Relaxed crystal structures

KOH·3H2O (Cmm2), relaxed in r2SCAN+rVV10:
{"group": "Cmm2", "cell": {"a": 4.823, "b": 23.477, "c": 3.357}, "sites": [["K", "4e", 0, 0.3996, 0], ["O", "4e", 0, 0.0997, 0.301], ["H", "4e", 0, 0.0986, 0.5872], ["O", "2a", 0, 0, 0.9386], ["H", "4e", 0, 0.0345, 0.1166], ["O", "2b", 0, 0.5, 0.5022], ["H", "4d", 0.3325, 0, 0.6703], ["O", "4e", 0, 0.1995, 0.9711], ["H", "4e", 0, 0.163, 0.1356], ["H", "4e", 0, 0.2306, 0.163], ["O", "4e", 0, 0.3037, 0.508], ["H", "8f", 0.1629, 0.2968, 0.6761]]}

KOH·3H2O (Cmm2), relaxed in r2SCAN+rVV10:
{"group": "Cmm2", "cell": {"a": 4.822, "b": 23.669, "c": 3.251}, "sites": [["K", "4e", 0, 0.2019, 0], ["O", "4e", 0, 0.3014, 0.3928], ["H", "4e", 0, 0.3195, 0.6574], ["O", "2a", 0, 0, 1.0221], ["H", "4e", 0, 0.0328, 0.2057], ["O", "2b", 0, 0.5, 0.515], ["H", "4d", 0.34, 0, 0.6997], ["O", "4e", 0, 0.398, 1.0024], ["H", "4e", 0, 0.3622, 0.1786], ["H", "4e", 0, 0.4298, 0.1945], ["O", "4e", 0, 0.1012, 0.5304], ["H", "8f", 0.1632, 0.0964, 0.7073]]}
